Relaxed structures from a DFT study of P on W's site at the 1/2⟨111⟩ edge dislocation in W (Im-3m)

They can include metastable forms and reference structures, such as a clean host or a free molecule. Learned potentials proposed many of the starting structures, and made any amorphous part.

The defect in the dipole's cell (PW608), relaxed in PBEsol with the first 428 atoms held:
609
Lattice="39.8148 0 0 0.4843 31.2347 -2.5757 0 0 7.7272" pbc="T T T"
W 0.711 15.689 -1.291
W 3.355 15.82 -1.294
W 16.659 15.759 -1.286
W 6.01 15.929 -1.294
W 14.012 15.882 -1.284
W 8.679 15.984 -1.291
W 11.351 15.967 -1.287
W 0.592 20.234 -1.29
W 3.272 20.339 -1.292
W 16.762 20.297 -1.286
W 5.967 20.417 -1.292
W 11.377 20.444 -1.288
W 14.076 20.389 -1.286
W 8.672 20.455 -1.29
W 0.388 24.712 -1.285
W 3.152 24.807 -1.289
W 16.925 24.777 -1.291
W 5.909 24.88 -1.291
W 8.663 24.918 -1.29
W 11.415 24.911 -1.289
W 14.168 24.861 -1.289
W 37.164 28.962 -1.287
W 40.011 29.091 -1.287
W 3.028 29.21 -1.289
W 17.08 29.177 -1.29
W 5.849 29.31 -1.29
W 14.257 29.289 -1.29
W 8.653 29.368 -1.291
W 11.45 29.361 -1.29
W 5.374 9.097 -0.057
W 7.901 9.272 -0.063
W 0.574 0.068 -0.001
W 17.627 0.074 -0.002
W 3.426 0.197 -0.001
W 14.772 0.211 -0.003
W 6.273 0.311 -0.003
W 11.928 0.324 0
W 9.102 0.365 -0.002
W 26.237 4.12 -0.001
W 29.012 4.095 0
W 31.789 4.123 0.001
W 23.455 4.192 0
W 34.573 4.195 0
W 20.657 4.295 0.002
W 37.372 4.295 -0.003
W 0.37 4.408 -0.006
W 17.84 4.415 0.005
W 3.21 4.536 -0.01
W 14.991 4.553 0.006
W 6.105 4.687 -0.01
W 12.079 4.715 -0.001
W 9.093 4.819 0
W 23.569 8.638 -0.002
W 26.292 8.576 -0.002
W 29.019 8.553 -0.001
W 31.748 8.574 0.001
W 34.474 8.634 0.002
W 20.855 8.729 0.001
W 37.193 8.722 -0.002
W 18.154 8.838 0.008
W 39.901 8.827 -0.008
W 2.76 8.949 -0.023
W 15.489 8.968 0.026
W 10.375 9.293 0.041
W 37.052 13.234 0.002
W 21.007 13.252 -0.003
W 18.364 13.384 -0.001
W 39.701 13.363 0
W 2.523 13.502 -0.004
W 15.731 13.528 0.002
W 5.157 13.643 -0.005
W 7.801 13.742 -0.004
W 13.098 13.666 0.002
W 10.452 13.753 0
W 39.592 17.923 -0.003
W 2.43 18.047 -0.005
W 5.097 18.148 -0.005
W 15.82 18.071 0.002
W 7.779 18.21 -0.003
W 10.468 18.217 0
W 13.151 18.166 0.002
W 39.41 22.452 0.003
W 2.308 22.552 -0.002
W 5.031 22.632 -0.004
W 15.933 22.578 -0.001
W 7.758 22.681 -0.003
W 10.486 22.687 -0.001
W 13.212 22.651 0
W 39.164 26.873 0.003
W 2.158 26.983 0
W 16.072 27.02 -0.002
W 4.952 27.076 -0.002
W 7.733 27.134 -0.003
W 10.508 27.145 -0.002
W 13.285 27.104 -0.001
W 21.919 31.124 0
W 36.119 31.087 -0.002
W 38.972 31.217 -0.001
W 12.895 9.13 0.063
W 7.845 6.914 1.249
W 25.276 1.925 1.288
W 28.078 1.872 1.288
W 30.875 1.887 1.288
W 22.458 2.027 1.288
W 33.685 1.962 1.288
W 36.509 2.071 1.286
W 19.623 2.152 1.289
W 39.346 2.193 1.285
W 2.385 2.325 1.284
W 16.77 2.29 1.288
W 13.895 2.44 1.286
W 5.261 2.468 1.286
W 8.141 2.579 1.282
W 11.014 2.568 1.288
W 28.098 6.325 1.287
W 30.85 6.332 1.288
W 22.591 6.436 1.289
W 25.346 6.362 1.287
W 33.605 6.383 1.288
W 19.829 6.534 1.292
W 36.365 6.465 1.286
W 17.058 6.646 1.3
W 39.13 6.564 1.281
W 2.091 6.674 1.271
W 4.908 6.789 1.259
W 14.248 6.765 1.31
W 11.331 6.902 1.325
W 25.418 10.831 1.284
W 28.12 10.79 1.286
W 30.826 10.796 1.288
W 33.528 10.847 1.29
W 22.728 10.913 1.284
W 36.219 10.936 1.29
W 20.054 11.022 1.287
W 38.894 11.047 1.287
W 17.401 11.149 1.293
W 1.731 11.175 1.279
W 4.355 11.326 1.27
W 14.775 11.3 1.302
W 6.958 11.479 1.267
W 9.565 11.543 1.288
W 12.173 11.461 1.306
W 38.766 15.598 1.287
W 1.592 15.734 1.284
W 17.539 15.714 1.289
W 14.896 15.844 1.292
W 4.239 15.86 1.281
W 12.24 15.945 1.29
W 6.899 15.955 1.283
W 9.57 15.986 1.287
W 1.483 20.271 1.284
W 4.169 20.369 1.283
W 6.868 20.435 1.285
W 12.278 20.431 1.289
W 14.973 20.361 1.29
W 9.574 20.457 1.287
W 1.309 24.746 1.289
W 4.072 24.835 1.286
W 15.086 24.836 1.286
W 6.828 24.898 1.285
W 9.58 24.921 1.286
W 12.332 24.899 1.287
W 38.115 29.006 1.289
W 1.141 29.131 1.288
W 18.025 29.135 1.285
W 3.97 29.246 1.286
W 6.786 29.336 1.285
W 12.383 29.343 1.285
W 15.196 29.255 1.286
W 9.586 29.374 1.285
W 3.644 8.994 2.544
W 6.228 9.16 2.504
W 8.746 9.3 2.54
W 18.579 0.028 2.575
W 1.525 0.112 2.575
W 4.377 0.238 2.574
W 15.724 0.166 2.573
W 7.218 0.338 2.571
W 12.874 0.291 2.574
W 10.042 0.362 2.574
W 27.163 4.106 2.575
W 29.937 4.099 2.576
W 32.716 4.143 2.576
W 24.384 4.164 2.575
W 35.505 4.226 2.575
W 21.591 4.258 2.577
W 38.308 4.331 2.572
W 1.313 4.449 2.568
W 18.781 4.373 2.579
W 15.946 4.505 2.583
W 4.167 4.583 2.566
W 7.089 4.737 2.574
W 13.058 4.661 2.581
W 10.076 4.81 2.566
W 24.476 8.614 2.573
W 27.2 8.563 2.574
W 29.928 8.555 2.576
W 32.656 8.59 2.577
W 21.758 8.696 2.575
W 35.381 8.661 2.577
W 19.052 8.8 2.581
W 38.098 8.755 2.572
W 0.982 8.865 2.564
W 16.375 8.921 2.593
W 13.754 9.07 2.625
W 11.222 9.255 2.642
W 35.28 13.158 2.579
W 19.244 13.339 2.574
W 37.936 13.276 2.577
W 0.766 13.408 2.574
W 16.608 13.479 2.577
W 3.401 13.55 2.571
W 13.976 13.623 2.578
W 6.037 13.683 2.571
W 11.336 13.732 2.577
W 8.685 13.758 2.573
W 0.66 17.966 2.572
W 16.705 18.033 2.577
W 3.317 18.084 2.57
W 14.043 18.138 2.578
W 5.99 18.174 2.571
W 8.675 18.219 2.573
W 11.364 18.205 2.576
W 0.498 22.487 2.577
W 16.838 22.548 2.574
W 3.215 22.581 2.572
W 14.12 22.63 2.576
W 5.939 22.653 2.572
W 8.667 22.688 2.573
W 11.395 22.68 2.575
W 40.102 26.911 2.577
W 3.09 27.016 2.574
W 17.005 26.986 2.572
W 5.88 27.1 2.573
W 8.658 27.144 2.573
W 11.433 27.137 2.574
W 14.212 27.08 2.574
W 34.218 31.004 2.575
W 37.07 31.13 2.574
W 20.015 31.216 2.575
W 3.022 6.712 3.841
W 5.87 6.835 3.829
W 5.223 11.382 3.842
W 7.826 11.514 3.846
W 26.212 1.9 3.864
W 29.01 1.869 3.864
W 31.81 1.906 3.864
W 23.399 1.989 3.863
W 34.625 1.996 3.863
W 20.57 2.109 3.864
W 37.454 2.111 3.861
W 0.48 2.236 3.86
W 17.724 2.243 3.864
W 3.342 2.372 3.86
W 14.856 2.39 3.862
W 6.223 2.512 3.862
W 11.973 2.532 3.86
W 9.099 2.584 3.859
W 26.263 6.345 3.862
W 29.015 6.322 3.863
W 31.768 6.345 3.864
W 23.51 6.408 3.863
W 34.524 6.407 3.863
W 20.75 6.499 3.866
W 37.286 6.497 3.86
W 0.238 6.599 3.854
W 17.984 6.607 3.872
W 15.193 6.724 3.884
W 8.96 6.919 3.85
W 12.319 6.864 3.899
W 26.318 10.813 3.861
W 29.022 10.786 3.862
W 31.728 10.808 3.864
W 23.624 10.882 3.859
W 34.427 10.874 3.866
W 20.943 10.983 3.861
W 37.113 10.971 3.865
W 18.283 11.105 3.866
W 39.78 11.088 3.86
W 2.609 11.222 3.852
W 15.648 11.246 3.874
W 13.041 11.413 3.883
W 10.437 11.53 3.874
W 39.646 15.643 3.862
W 18.419 15.668 3.863
W 2.473 15.778 3.858
W 15.778 15.802 3.867
W 5.124 15.897 3.857
W 13.127 15.916 3.867
W 7.788 15.974 3.86
W 10.46 15.981 3.864
W 39.518 20.195 3.863
W 2.377 20.306 3.859
W 15.868 20.331 3.865
W 5.068 20.395 3.859
W 7.77 20.447 3.861
W 13.178 20.412 3.865
W 10.476 20.453 3.863
W 39.28 24.678 3.868
W 2.231 24.778 3.863
W 16.005 24.808 3.861
W 4.99 24.859 3.861
W 7.746 24.911 3.861
W 10.498 24.919 3.862
W 13.25 24.882 3.862
W 39.063 29.049 3.864
W 18.971 29.092 3.86
W 2.086 29.171 3.863
W 16.137 29.217 3.861
W 4.91 29.28 3.861
W 13.319 29.319 3.861
W 7.72 29.356 3.861
W 10.518 29.371 3.861
W 16.676 0.12 5.149
W 5.325 0.277 5.149
W 13.822 0.253 5.149
W 8.161 0.356 5.148
W 36.438 4.259 5.149
W 39.246 4.369 5.146
W 2.259 4.491 5.142
W 5.133 4.634 5.141
W 11.078 4.768 5.137
W 25.384 8.593 5.149
W 39.001 8.79 5.146
W 1.873 8.905 5.135
W 4.513 9.043 5.108
W 7.064 9.223 5.073
W 20.125 13.295 5.148
W 1.645 13.455 5.149
W 4.278 13.598 5.146
W 6.918 13.717 5.147
W 38.711 17.879 5.149
W 1.544 18.008 5.147
W 4.206 18.118 5.146
W 6.884 18.195 5.147
W 4.122 22.608 5.147
W 6.848 22.669 5.148
W 17.939 26.949 5.147
W 6.806 27.119 5.148
W 9.583 27.148 5.149
W 15.141 27.052 5.149
W 39.438 0.025 5.15
W 2.475 0.155 5.151
W 10.984 0.347 5.151
W 25.311 4.14 5.151
W 28.088 4.098 5.151
W 30.863 4.108 5.152
W 22.524 4.224 5.152
W 33.644 4.167 5.151
W 19.72 4.334 5.154
W 16.896 4.459 5.158
W 14.028 4.606 5.156
W 8.095 4.783 5.159
W 28.11 8.556 5.15
W 30.838 8.562 5.152
W 33.565 8.611 5.153
W 22.663 8.666 5.15
W 36.287 8.69 5.151
W 19.952 8.763 5.154
W 17.263 8.878 5.163
W 14.616 9.017 5.187
W 12.057 9.2 5.225
W 9.556 9.3 5.156
W 36.167 13.195 5.154
W 38.819 13.319 5.152
W 17.486 13.431 5.151
W 14.854 13.577 5.154
W 12.218 13.703 5.154
W 9.568 13.762 5.15
W 17.589 17.992 5.153
W 14.932 18.106 5.154
W 9.572 18.221 5.15
W 12.259 18.189 5.153
W 1.403 22.52 5.151
W 15.027 22.606 5.151
W 9.577 22.69 5.15
W 12.304 22.668 5.151
W 38.225 26.834 5.155
W 1.223 26.947 5.152
W 4.022 27.047 5.15
W 12.358 27.123 5.15
W 35.168 31.045 5.15
W 20.968 31.17 5.151
W 38.021 31.173 5.15
W 27.145 1.883 6.44
W 29.943 1.875 6.44
W 32.746 1.932 6.439
W 24.338 1.955 6.439
W 35.567 2.032 6.438
W 21.515 2.067 6.44
W 18.675 2.197 6.44
W 38.399 2.151 6.436
W 1.431 2.28 6.436
W 15.814 2.339 6.439
W 4.301 2.42 6.437
W 12.933 2.49 6.436
W 7.182 2.55 6.436
W 10.057 2.582 6.439
W 27.181 6.332 6.438
W 29.933 6.325 6.439
W 24.428 6.383 6.439
W 32.686 6.362 6.44
W 35.444 6.435 6.438
W 21.671 6.467 6.441
W 38.208 6.53 6.435
W 1.163 6.636 6.426
W 18.907 6.569 6.446
W 3.961 6.749 6.413
W 6.849 6.882 6.393
W 27.219 10.799 6.437
W 29.924 10.788 6.439
W 32.629 10.825 6.441
W 21.835 10.947 6.436
W 24.52 10.855 6.435
W 35.324 10.903 6.442
W 38.005 11.008 6.439
W 0.849 11.131 6.433
W 19.167 11.063 6.44
W 16.523 11.196 6.447
W 3.483 11.273 6.424
W 6.089 11.435 6.417
W 8.694 11.537 6.429
W 37.886 15.553 6.44
W 16.128 6.685 6.456
W 13.293 6.811 6.466
W 10.273 6.922 6.451
W 13.906 11.357 6.457
W 11.304 11.501 6.455
W 28.407 24.223 -1.368
W 19.299 15.623 -1.289
W 29.888 19.697 -1.254
W 27.298 19.759 -1.319
W 32.484 19.83 -1.263
W 24.699 19.893 -1.316
W 35.096 19.983 -1.272
W 22.08 20.053 -1.302
W 37.74 20.115 -1.283
W 19.432 20.184 -1.292
W 25.339 24.417 -1.317
W 34.633 24.495 -1.262
W 22.485 24.556 -1.31
W 37.429 24.605 -1.276
W 19.696 24.675 -1.298
W 28.546 28.645 -1.291
W 25.678 28.738 -1.29
W 31.415 28.694 -1.288
W 34.297 28.825 -1.287
W 22.792 28.897 -1.29
W 19.925 29.044 -1.291
W 31.737 24.357 -1.245
W 26.535 22.026 -0.062
W 29.025 13.022 0
W 23.663 13.136 -0.005
W 26.338 13.055 -0.003
W 31.713 13.051 0.003
W 34.39 13.127 0.003
W 26.379 17.543 -0.011
W 29.027 17.478 0.004
W 31.67 17.538 0.009
W 23.742 17.667 -0.008
W 34.309 17.658 0.006
W 21.112 17.815 -0.003
W 36.946 17.793 0.002
W 18.472 17.95 0
W 29.004 21.938 0.003
W 23.987 22.223 -0.047
W 34.051 22.209 0.04
W 36.709 22.339 0.017
W 21.342 22.368 -0.02
W 18.647 22.482 -0.005
W 27.552 26.434 -0.007
W 30.509 26.453 -0.015
W 24.593 26.624 -0.007
W 33.464 26.61 0.005
W 21.714 26.78 -0.008
W 36.338 26.751 0.008
W 18.88 26.91 -0.005
W 27.612 30.89 -0.003
W 30.434 30.885 0.001
W 24.778 30.985 -0.002
W 33.27 30.967 0
W 31.49 22.025 0.093
W 25.468 15.325 1.283
W 28.135 15.265 1.288
W 30.809 15.272 1.292
W 22.818 15.443 1.282
W 33.471 15.354 1.295
W 36.121 15.47 1.291
W 20.178 15.577 1.286
W 28.152 19.699 1.282
W 30.757 19.738 1.321
W 25.545 19.815 1.259
W 33.356 19.876 1.316
W 22.947 19.996 1.27
W 35.974 20.029 1.301
W 20.315 20.141 1.281
W 38.625 20.156 1.29
W 17.655 20.262 1.288
W 29.697 24.305 1.309
W 26.306 24.362 1.259
W 32.73 24.412 1.317
W 23.424 24.514 1.265
W 35.569 24.53 1.31
W 20.622 24.637 1.275
W 38.356 24.641 1.296
W 17.85 24.745 1.283
W 26.637 28.694 1.284
W 29.5 28.651 1.288
W 32.372 28.733 1.285
W 23.754 28.844 1.286
W 35.254 28.871 1.288
W 20.879 28.997 1.286
W 27.347 21.953 2.499
W 24.84 22.157 2.52
W 27.233 13.038 2.573
W 29.922 13.027 2.577
W 24.554 13.105 2.571
W 32.608 13.07 2.579
W 21.891 13.211 2.572
W 27.259 17.502 2.57
W 29.906 17.494 2.586
W 24.623 17.622 2.57
W 32.551 17.574 2.585
W 35.188 17.703 2.583
W 21.99 17.767 2.573
W 37.826 17.838 2.576
W 19.353 17.906 2.576
W 29.803 21.948 2.633
W 22.23 22.323 2.554
W 34.926 22.255 2.611
W 19.55 22.446 2.567
W 37.605 22.378 2.587
W 28.54 26.407 2.578
W 31.521 26.515 2.571
W 25.574 26.557 2.57
W 22.669 26.73 2.569
W 34.431 26.662 2.583
W 37.282 26.793 2.582
W 19.821 26.869 2.57
W 25.726 30.945 2.572
W 28.555 30.877 2.574
W 31.378 30.905 2.578
W 22.876 31.073 2.575
W 32.322 22.104 2.656
W 26.42 19.767 3.837
W 23.821 19.945 3.846
W 27.342 24.286 3.834
W 24.379 24.461 3.84
W 21.551 24.597 3.849
W 26.357 15.296 3.86
W 29.026 15.258 3.865
W 31.696 15.296 3.868
W 23.7 15.4 3.859
W 34.355 15.389 3.869
W 21.058 15.532 3.86
W 37.002 15.513 3.866
W 29.012 19.708 3.882
W 31.612 19.789 3.9
W 34.219 19.936 3.888
W 21.199 20.099 3.855
W 36.855 20.073 3.873
W 18.543 20.223 3.862
W 30.796 24.334 3.895
W 33.688 24.456 3.896
W 36.502 24.568 3.88
W 18.772 24.711 3.857
W 27.59 28.665 3.857
W 30.456 28.659 3.867
W 24.714 28.791 3.861
W 33.337 28.778 3.864
W 21.834 28.948 3.862
W 36.211 28.918 3.865
P 28.175 21.906 5.023
W 25.445 13.078 5.148
W 22.777 13.174 5.147
W 25.496 17.572 5.146
W 22.866 17.718 5.147
W 25.791 22.119 5.08
W 23.136 22.278 5.119
W 20.451 22.407 5.14
W 17.747 22.516 5.148
W 29.522 26.412 5.14
W 26.55 26.5 5.144
W 23.628 26.678 5.144
W 20.764 26.827 5.144
W 26.671 30.914 5.148
W 28.129 13.027 5.151
W 30.818 13.035 5.153
W 33.499 13.098 5.155
W 28.142 17.49 5.153
W 30.792 17.504 5.157
W 33.432 17.614 5.158
W 36.067 17.748 5.156
W 20.233 17.861 5.15
W 30.541 22.007 5.24
W 33.155 22.165 5.213
W 35.808 22.3 5.174
W 38.501 22.415 5.159
W 32.497 26.562 5.162
W 35.386 26.708 5.161
W 29.493 30.875 5.152
W 32.322 30.931 5.152
W 23.829 31.026 5.151
W 27.246 15.276 6.437
W 29.917 15.26 6.443
W 32.584 15.322 6.444
W 24.585 15.363 6.435
W 35.239 15.429 6.444
W 21.937 15.486 6.435
